Relaxed structures: amorphous Si89H11 at 2.149 g/cm³

A learned potential made each cell by melting and quenching, and DFT then relaxed it at 0 K.

A cell of the glass, at a fixed density (H12Si96), relaxed in r2SCAN+rVV10:
108
Lattice="12.7909 0 0 0 12.7909 0 0 0 12.7909" pbc="T T T"
Si 9.79 5.186 0.049
Si 0.891 6.273 0.097
Si 9.779 11.868 0.285
Si 11.058 8.407 0.367
Si 4.391 3.968 0.475
Si 0.235 9.692 0.719
Si 2.1 4.375 0.765
Si 6.898 9.25 0.948
Si 8.7 1.14 1.209
Si 10.655 6.492 1.85
Si 6.751 7.003 1.794
Si 1.116 7.838 1.827
Si 1.248 0.275 1.904
Si 3.435 7.9 2.001
Si 3.31 11.953 2.058
H 8.111 3.618 2.281
Si 6.943 0.104 2.426
Si 12.68 11.278 2.425
Si 4.918 3.024 2.525
Si 10.391 11.605 2.576
Si 7.056 10.622 2.823
Si 4.759 0.714 3.019
Si 8.869 7.453 3.028
Si 1.566 4.262 3.054
Si 9.842 1.038 3.231
Si 7.102 3.326 3.342
Si 4.874 6.547 3.337
Si 3.47 9.851 3.251
Si 1.118 1.981 3.545
Si 9.127 9.818 3.483
Si 12.331 5.616 3.565
H 0.379 10.714 3.728
Si 3.802 4.43 3.997
Si 0.242 7.856 4.009
H 11.769 8.664 4.038
Si 11.698 1.966 4.266
Si 7.526 1.21 4.383
Si 5.481 9.975 4.381
Si 5.948 7.754 5.036
H 9.278 9.916 4.977
Si 7.594 4.721 5.103
Si 2.116 9.046 5.083
Si 11.495 4.109 5.226
Si 8.17 6.993 5.216
Si 5.328 0.789 5.351
H 11.217 11.827 5.572
Si 1.985 2.022 5.754
Si 4.151 2.865 5.848
Si 11.148 0.467 6.02
H 6.402 4.483 5.979
Si 9.353 3.586 6.12
Si 8.923 1.226 6.216
Si 4.976 11.256 6.272
Si 0.644 3.817 6.602
Si 2.604 10.851 6.611
H 10.738 8.192 6.71
Si 2.959 7.564 6.806
Si 1.801 0.17 7.227
Si 5.283 7.479 7.229
Si 9.399 7.763 7.227
Si 2.272 5.397 7.391
Si 4.215 4.051 7.867
Si 6.042 9.606 7.881
Si 12.401 0.555 8.014
H 2.294 8.244 7.959
H 2.496 10.274 7.984
Si 8.396 4.375 8.083
Si 7.548 0.514 8.203
Si 6.119 5.459 8.327
H 0.148 9.361 8.431
Si 8.314 9.497 8.516
Si 12.668 2.832 8.597
Si 9.766 6.032 8.889
H 11.337 3.394 8.984
Si 3.2 0.402 9.155
Si 8.918 11.691 9.243
Si 8.224 2.447 9.356
Si 5.477 12.557 9.401
Si 1.423 5.918 9.531
Si 11.291 11.907 9.538
Si 3.533 2.663 9.661
Si 12.402 9.858 9.736
H 3.671 10.09 9.75
Si 11.877 6.062 9.915
Si 5.159 10.269 9.869
Si 1.484 3.619 10.148
Si 8.909 8.656 10.647
Si 6.565 5.578 10.666
Si 11.209 8.166 10.775
Si 8.686 6.383 10.991
Si 9.675 1.757 11.059
Si 6.985 3.349 11.087
Si 2.05 7.544 11.24
Si 2.367 12.145 11.216
Si 1.28 9.944 11.342
Si 8.169 12.714 11.364
Si 11.345 0.141 11.641
Si 4.913 2.488 11.556
Si 5.796 0.328 11.683
Si 11.933 4.898 11.969
Si 5.241 9.657 12.129
Si 0.687 3.085 12.231
Si 0.729 0.724 12.411
Si 4.036 7.713 12.517
Si 8.674 3.077 12.704
Si 5.579 5.965 12.732
Si 4.202 11.685 12.667
Si 9.02 9.612 12.754

A cell of the glass, at a fixed density (H12Si97), relaxed in r2SCAN+rVV10:
109
Lattice="12.835 0 0 0 12.835 0 0 0 12.835" pbc="T T T"
Si 3.495 0.669 0.068
H 5.008 7.408 0.263
Si 5.549 12.262 0.458
Si 9.384 1.604 0.923
Si 2.48 5.056 1.034
Si 12.637 9.548 0.988
H 9.468 9.801 1.01
H 6.595 6.101 1.247
Si 10.73 10.987 1.179
Si 9.913 6.661 1.263
Si 12.356 7.119 1.435
Si 7.171 0.837 1.622
Si 5.001 10.213 1.579
Si 0.229 4.594 1.773
Si 0.878 0.124 2.135
Si 6.24 2.906 2.088
Si 9.041 8.668 2.104
Si 3.001 1.239 2.379
Si 6.697 8.847 2.533
Si 6.113 6.571 2.573
Si 1.136 10.669 2.622
Si 3.905 5.639 2.739
Si 10.609 2.081 3.012
Si 4.064 3.24 3.115
Si 3.398 10.427 3.327
Si 10.102 11.684 3.333
Si 9.914 5.798 3.459
Si 11.697 4.066 3.609
Si 0.339 7.41 3.624
Si 7.977 0.07 3.701
Si 11.939 0.309 3.656
Si 7.44 3.432 4.024
Si 7.653 5.715 4.141
Si 10.237 9.434 4.061
Si 3.966 12.627 4.091
Si 2.509 6.778 4.167
Si 12.677 9.578 4.358
H 6.242 11.022 4.477
Si 9.08 1.871 4.724
Si 6.77 9.638 4.699
Si 11.165 7.229 4.798
Si 6.104 0.387 5.148
Si 3.304 8.786 5.058
Si 3.794 3.333 5.463
Si 2.125 5.048 5.646
Si 6.084 2.773 5.727
Si 8.741 9.642 5.847
Si 12.716 4.153 5.85
Si 12.257 0.445 6
Si 3.063 12.437 6.233
Si 5.233 9.001 6.269
Si 7.098 6.083 6.378
Si 0.183 9.599 6.736
Si 10.027 0.711 6.755
Si 0.91 11.77 6.937
Si 2.896 1.831 7.003
Si 0.577 2.205 6.998
Si 10.656 7.208 7.072
Si 2.195 8.616 7.179
Si 8.807 11.549 7.217
Si 8.432 7.796 7.3
Si 4.668 11.021 7.317
Si 6.576 12.345 7.317
Si 7.305 3.972 7.401
Si 2.894 6.37 7.36
Si 5.19 6.938 7.374
Si 11.344 5.094 7.622
H 6.488 0.655 8.282
Si 11.447 8.973 8.356
Si 9.217 4.53 8.727
Si 3.161 10.089 8.796
Si 3.642 2.939 8.998
Si 10.54 1.274 9.081
Si 9.676 10.354 9.085
Si 5.784 3.891 9.165
Si 2.456 4.997 9.151
Si 1.686 11.887 9.152
Si 12.645 2.39 9.266
Si 0.116 4.737 9.276
H 2.558 0.252 9.36
Si 7.874 8.696 9.457
Si 5.797 6.233 9.587
H 3.863 9.425 9.928
Si 9.182 2.762 10.234
Si 8.203 6.391 10.16
Si 10.783 12.092 10.342
Si 11.803 8.085 10.57
Si 3.696 6.242 10.72
Si 6.899 2.715 10.878
Si 0.21 11.658 10.918
H 6.345 1.327 10.998
Si 12.498 5.887 11.229
H 10.526 8.511 11.235
Si 3.205 2.523 11.334
Si 0.798 2.311 11.459
Si 2.564 8.199 11.635
H 5.508 9.151 11.56
Si 0.564 9.465 11.584
H 6.139 11.767 12.01
Si 9.901 3.415 12.335
Si 4.127 4.493 12.275
H 8.378 11.959 12.28
Si 8.551 5.39 12.443
Si 12.178 3.912 12.543
Si 9.787 12.439 12.452
Si 1.087 0.237 12.596
Si 4.559 8.765 12.651
Si 6.477 4.062 12.825
Si 1.279 6.668 12.753

A cell of the glass, at a fixed density (H12Si97), relaxed in r2SCAN+rVV10:
109
Lattice="12.835 0 0 0 12.835 0 0 0 12.835" pbc="T T T"
Si 9.699 2.022 0.333
Si 1.433 8.778 0.482
Si 5.566 10.016 0.538
Si 10.322 10.946 0.454
Si 2.545 1.555 0.575
Si 9.471 4.319 0.649
Si 6.567 1.039 0.654
Si 5.723 3.239 0.692
Si 3.113 12.168 0.893
Si 3.717 8.51 1.012
Si 10.704 8.781 1.052
Si 7.268 4.986 1.154
Si 11.338 5.543 1.413
Si 0.434 1.786 1.475
Si 0.422 4.175 1.465
Si 3.723 3.172 1.805
Si 8.488 0.993 2.06
Si 8.9 11.564 2.179
Si 12.726 8.892 2.262
Si 6.701 10.706 2.474
H 7.06 5.438 2.562
Si 2.231 4.659 2.81
H 2.703 6.071 2.913
H 8.317 7.661 3.143
Si 9.668 8.289 3.09
Si 3.414 11.377 3.056
Si 11.612 7.026 3.205
Si 5.465 12.517 3.245
Si 0.218 0.326 3.383
Si 4.158 1.67 3.433
Si 3.599 9.007 3.394
Si 12.289 10.799 3.685
Si 9.895 10.47 3.935
Si 2.447 0.278 4.244
Si 8.175 1.953 4.166
H 8.486 3.416 4.231
H 2.006 4.093 4.165
Si 5.707 9.497 4.273
Si 11.549 1.777 4.431
Si 5.991 1.399 4.778
H 6.473 8.324 4.799
H 11.984 4.418 4.918
Si 12.172 5.893 5.114
Si 2.261 8.586 5.374
Si 9.67 0.726 5.526
H 2.552 5.508 5.651
Si 0.377 10.035 5.747
H 7.983 7.405 5.771
Si 8.782 11.404 5.78
Si 1.461 6.481 5.946
Si 4.904 10.668 6.182
Si 3.178 12.379 6.341
Si 12.28 0.911 6.393
H 2.068 3.089 6.646
H 9.934 3.963 6.898
Si 10.88 6.744 6.881
Si 0.961 11.994 6.935
Si 6.748 11.85 7.028
Si 6.165 1.312 7.065
Si 8.524 6.895 7.066
Si 11.572 9.024 7.122
Si 3.837 8.755 7.17
H 12.26 4.025 7.281
Si 9.668 10.323 7.582
Si 10.395 1.116 7.714
Si 4.076 1.004 7.989
Si 2.706 2.927 7.995
Si 7.237 3.142 8.121
Si 9.576 3.203 8.141
Si 12.033 5.189 8.206
Si 6.95 5.538 8.153
Si 4.798 6.645 8.177
Si 1.229 6.219 8.268
Si 8.444 8.601 8.669
Si 3.153 5.083 8.872
Si 9.977 12.129 9.042
Si 0.962 12.474 9.184
Si 2.89 9.201 9.289
Si 6.391 11.508 9.344
Si 12.082 9.293 9.372
Si 1.403 1.917 9.636
Si 1.043 7.928 9.778
Si 10.905 4.11 9.88
Si 6.537 9.251 9.905
Si 4.641 7.97 10.109
Si 11.936 11.513 10.065
Si 4.406 12.61 10.199
Si 2.549 11.226 10.314
Si 6.934 3.135 10.398
Si 10.083 8.626 10.366
Si 7.57 5.431 10.483
Si 8.228 12.246 10.53
Si 12.66 3.015 10.943
Si 3.209 1.64 11.152
Si 3.324 5.011 11.251
Si 4.842 3.277 11.373
Si 9.719 5.36 11.393
Si 8.974 10.293 11.609
Si 7.998 1.452 11.655
Si 0.545 7.047 11.883
Si 1.125 4.716 12.103
Si 7.189 8.906 12.144
Si 4.404 6.896 12.197
Si 11.049 7.166 12.204
Si 6.709 6.581 12.336
Si 12.174 11.966 12.3
Si 11.87 1.442 12.534
Si 1.514 10.997 12.461
Si 5.139 12.183 12.559

A cell of the glass, at a fixed density (H12Si97), relaxed in r2SCAN+rVV10:
109
Lattice="12.835 0 0 0 12.835 0 0 0 12.835" pbc="T T T"
Si 10.341 6.38 0.248
Si 0.082 9.255 0.169
Si 8.501 4.884 0.309
Si 10.913 12.432 0.431
Si 3.277 2.82 0.633
Si 3.906 8.455 0.706
Si 1.703 5.811 0.797
Si 0.049 4.158 1.108
Si 5.118 6.392 1.09
Si 7.905 8.921 1.149
Si 1.135 2.052 1.17
Si 6.805 11.002 1.152
Si 3.266 12.104 1.157
Si 4.7 1.129 1.324
Si 9.521 1.214 1.324
Si 1.694 8.048 1.493
Si 11.543 10.515 1.599
H 10.634 6.679 1.684
Si 3.571 4.809 1.823
Si 4.658 10.325 1.877
H 12.086 4.45 2.342
Si 6.893 7.161 2.407
Si 7.857 12.713 2.389
H 10.21 1.847 2.499
Si 9.729 9.451 2.543
Si 1.624 0.264 2.589
Si 8.264 5.262 2.561
Si 6.288 1.455 3.098
Si 0.25 11.399 3.083
H 10.245 8.296 3.328
H 9.499 5.464 3.369
Si 6.925 3.669 3.554
Si 4.588 4.082 3.794
Si 9.09 11.325 3.823
Si 2.14 8.37 3.896
Si 4.373 9.299 3.954
H 11.887 0.54 4.267
H 10.357 11.94 4.325
H 1.946 4.285 4.545
Si 6.027 7.677 4.522
Si 2.799 0.349 4.58
Si 4.523 1.846 4.641
H 10.496 4.052 4.598
Si 1.236 10.323 4.849
H 9.103 8.22 4.995
Si 3.49 11.023 5.22
H 6.231 11.461 5.236
Si 11.715 3.664 5.362
Si 0.887 4.901 5.415
Si 5.179 5.619 5.392
Si 12.034 1.364 5.524
Si 7.676 11.523 5.64
Si 7.17 4.388 5.836
Si 1.746 7.047 5.807
Si 7.943 7.984 5.898
H 11.396 8.082 5.94
Si 1.277 0.678 6.38
Si 8.18 0.683 6.791
Si 3.488 5.933 6.881
Si 0.638 11.256 6.944
Si 4.652 1.742 6.991
Si 8.467 6 7.106
Si 10.512 0.689 7.22
Si 6.801 2.572 7.241
Si 11.491 7.958 7.431
Si 7.844 9.862 7.353
Si 4.09 10.594 7.45
Si 2.442 2.264 7.726
Si 11.751 3.927 7.667
Si 1.35 4.331 7.651
Si 0.983 7.932 7.94
Si 11.35 11.416 7.883
Si 10.649 5.899 8.155
Si 4.93 6.915 8.35
Si 10.003 9.553 8.335
Si 4.925 12.617 8.312
Si 5.796 9.208 8.382
Si 2.026 10.052 8.401
Si 7.275 12.198 8.502
Si 6.939 5.733 8.82
Si 10.932 2.194 9.007
Si 7.094 3.432 9.368
Si 1.089 5.986 9.39
Si 2.157 1.753 9.944
Si 12.182 11.861 10.013
Si 12.706 1.273 10.293
Si 8.95 2.284 10.302
Si 11.735 5.945 10.314
Si 3.729 0.061 10.359
Si 4.28 7.088 10.547
Si 2.621 10.834 10.55
Si 8.364 12.794 10.475
Si 9.817 9.342 10.697
Si 6.087 9.944 10.69
Si 6.616 6.698 10.906
Si 5.567 3.119 11.113
Si 3.24 3.433 11.189
Si 10.206 11.617 11.189
Si 2.542 5.677 11.29
Si 4.011 9.192 11.372
Si 7.786 8.583 11.616
Si 11.408 7.904 11.657
Si 0.777 11.205 11.82
Si 6.694 11.898 11.81
Si 5.302 0.884 11.928
Si 11.37 4.428 12.212
Si 6.319 5.008 12.423
Si 0.074 0.56 12.523
Si 9.534 2.924 12.475

A cell of the glass, at a fixed density (H12Si97), relaxed in r2SCAN+rVV10:
109
Lattice="12.835 0 0 0 12.835 0 0 0 12.835" pbc="T T T"
Si 7.418 1.185 0.004
H 4.256 6.964 0.026
Si 6.418 4.532 0.113
Si 5.731 6.761 0.178
Si 0.531 9.921 0.157
Si 3.93 12.615 0.263
Si 9.935 9.483 0.405
Si 7.662 10.052 0.351
Si 11.409 11.306 0.578
Si 10.414 5.546 0.757
H 1.894 7.548 1.086
Si 2.36 3.037 1.188
Si 1.276 5.063 1.175
H 2.509 5.894 1.173
Si 11.609 2.041 1.526
Si 10.366 7.572 1.851
Si 1.342 8.658 1.893
H 1.297 11.29 1.931
Si 0.873 1.664 2.243
Si 10.66 0.029 2.284
Si 6.778 1.328 2.26
Si 6.067 3.569 2.284
Si 5.084 12.478 2.317
Si 6.28 7.163 2.448
Si 6.517 10.6 2.427
Si 11.04 4.102 2.52
Si 1.235 12.388 2.93
Si 3.817 3.469 2.999
Si 12.335 7.995 3.171
Si 8.514 7.382 3.258
Si 0.376 4.717 3.367
Si 3.055 9.025 3.413
Si 8.719 0.861 3.474
Si 5.353 8.947 3.556
Si 6.161 5.286 3.856
Si 3.314 12.617 3.933
Si 11.973 12.089 4.04
Si 9.849 2.843 4.073
Si 11.462 9.852 4.243
Si 0.902 2.613 4.396
Si 7.86 10.808 4.42
Si 3.961 5.232 4.645
Si 3.246 1.954 4.727
Si 9.281 9.055 4.688
Si 0.529 6.576 4.784
Si 2.874 7.26 4.93
Si 2.753 10.658 5.037
Si 8.013 5.965 5.086
Si 11.646 2.313 5.593
Si 8.566 12.744 5.62
Si 8.765 3.908 5.821
Si 10.996 0.087 6.059
Si 6.623 11.211 6.308
Si 11.678 9.443 6.545
Si 9.968 7.855 6.59
Si 4.57 7.961 6.641
Si 1.076 10.063 6.571
Si 4.435 10.359 6.563
Si 4.566 2.351 6.65
Si 12.56 5.731 6.817
Si 10.859 4.118 6.948
Si 3.636 4.454 6.899
Si 6.797 6.881 6.89
Si 6.993 2.874 7.085
H 0.986 2.813 7.175
Si 1.4 4.199 7.576
Si 11.742 11.458 7.764
H 12.479 6.727 7.929
Si 8.262 8.309 8.074
Si 3.445 11.596 8.319
Si 6.877 4.96 8.381
Si 7.09 10.25 8.415
Si 3.869 1.106 8.53
Si 7.686 1.192 8.642
Si 1.107 11.299 8.736
Si 4.65 5.242 8.887
Si 4.123 7.491 8.896
Si 10.464 4.208 9.247
H 2.717 7.772 9.329
H 10.578 1.21 9.393
H 0.903 9.994 9.453
Si 8.338 11.862 9.559
Si 9.459 2.175 9.687
Si 10.581 11.196 9.845
Si 5.735 1.304 9.898
Si 1.404 3.868 9.892
Si 5.508 9.091 9.903
H 4.183 4.357 9.997
Si 8.631 5.418 10.017
Si 2.384 1.782 10.287
Si 8.676 7.714 10.278
H 0.73 7.956 10.395
Si 3.916 10.664 10.403
H 2.171 4.911 10.637
Si 1.076 12.685 10.675
Si 12.157 3.981 10.877
Si 10.522 8.989 10.982
Si 5.341 12.258 11.265
Si 11.681 12.603 11.435
Si 12.623 8.06 11.553
Si 6.856 8.358 11.687
Si 5.73 2.584 11.84
Si 7.541 11.925 11.804
Si 9.169 2.418 11.986
Si 2.311 11.192 12.049
Si 11.426 2.033 12.087
Si 8.654 4.66 12.264
Si 3.537 1.949 12.363
Si 12.424 5.761 12.428

A cell of the glass, at a fixed density (H12Si97), relaxed in r2SCAN+rVV10:
109
Lattice="12.835 0 0 0 12.835 0 0 0 12.835" pbc="T T T"
Si 1.016 8.044 0.001
Si 8.838 6.849 0.411
Si 5.176 7.922 0.355
Si 0.125 2.399 0.538
Si 11.242 3.984 0.459
Si 12.475 9.932 0.502
H 4.99 6.44 0.583
Si 7.67 4.811 0.734
Si 9.138 3.012 0.78
Si 6.742 12.539 1.243
H 11.403 5.133 1.406
Si 4.658 3.197 1.5
Si 9.005 11.863 1.611
Si 3.062 11.158 2.018
Si 1.245 7.247 2.227
Si 5.362 11.019 2.294
Si 6.329 1.736 2.396
Si 5.242 8.698 2.505
Si 0.975 1.729 2.64
Si 8.842 7.599 2.691
Si 6.509 4.962 2.818
Si 2.901 8.87 2.775
Si 11.637 9.827 2.756
Si 8.558 2.341 2.909
Si 2.769 3.238 3.036
Si 9.23 9.913 2.971
Si 9.997 0.55 3.182
Si 1.483 5.194 3.348
Si 1.703 12.483 3.469
Si 6.675 7.178 3.557
Si 12.207 7.782 3.73
Si 11.743 2.109 3.79
Si 12.142 4.482 4.041
Si 10.238 6.032 4.053
Si 8.369 4.305 4.15
Si 0.27 10.81 4.3
Si 5.784 11.731 4.404
Si 5.562 1.244 4.547
H 3.902 6.633 4.501
Si 2.2 9.542 4.884
Si 7.936 10.769 4.879
Si 3.497 2.402 5.134
Si 2.682 6.065 5.175
Si 9.762 12.168 5.155
Si 4.202 10.541 5.632
Si 2.151 0.521 5.666
Si 6.462 7.054 5.895
Si 11.724 11.333 6.13
Si 11.248 2.063 6.151
Si 12.233 7.806 6.242
Si 7.01 1.642 6.306
Si 7.618 3.856 6.387
Si 10.588 6.092 6.419
Si 12.123 4.218 6.463
Si 1.811 7.832 6.463
Si 3.392 4.336 6.556
Si 0.035 0.492 6.738
Si 9.246 0.853 6.739
Si 5.29 8.861 6.81
Si 5.663 5.104 6.903
Si 7.213 10.176 7.083
Si 3.56 12.14 7.167
Si 8.393 6.802 7.357
Si 11.119 9.483 7.566
Si 5.339 0.767 7.767
Si 1.355 4.154 7.942
Si 3.408 8.456 8.205
Si 8.805 8.945 8.209
Si 6.791 11.994 8.518
Si 8.696 3.817 8.554
H 9.972 4.589 8.651
Si 7.019 5.416 8.806
H 4.679 3.625 8.876
Si 8.995 12.669 8.866
Si 0.424 0.564 9.003
Si 2.85 10.681 8.982
H 11.851 5.875 9.165
H 0.991 7.212 9.245
Si 4.326 2.227 9.276
Si 0.491 5.819 9.417
Si 1.936 2.33 9.497
Si 9.312 1.905 9.82
Si 11.746 9.767 9.843
Si 0.737 11.222 9.887
H 2.966 5.838 10.037
Si 11.627 1.766 10.142
Si 3.828 7.062 10.095
H 12.159 3.165 10.248
Si 8.054 9.524 10.473
Si 9.876 11.064 10.487
Si 6.282 11.094 10.582
Si 5.941 6.119 10.735
H 0.685 5.405 10.828
Si 3.964 10.674 11.075
Si 5.302 2.032 11.358
Si 6.694 0.239 11.833
Si 11.647 8.287 11.828
Si 1.88 2.865 11.862
H 11.254 4.574 11.922
Si 7.192 7.81 11.888
Si 3.279 8.496 11.894
Si 8.703 1.387 11.978
H 2.352 4.28 12.03
Si 12.061 0.649 12.196
Si 0.724 11.717 12.172
Si 5.775 4.2 12.29
Si 10.061 12.376 12.433
Si 2.955 12.105 12.712
Si 3.564 1.577 12.805
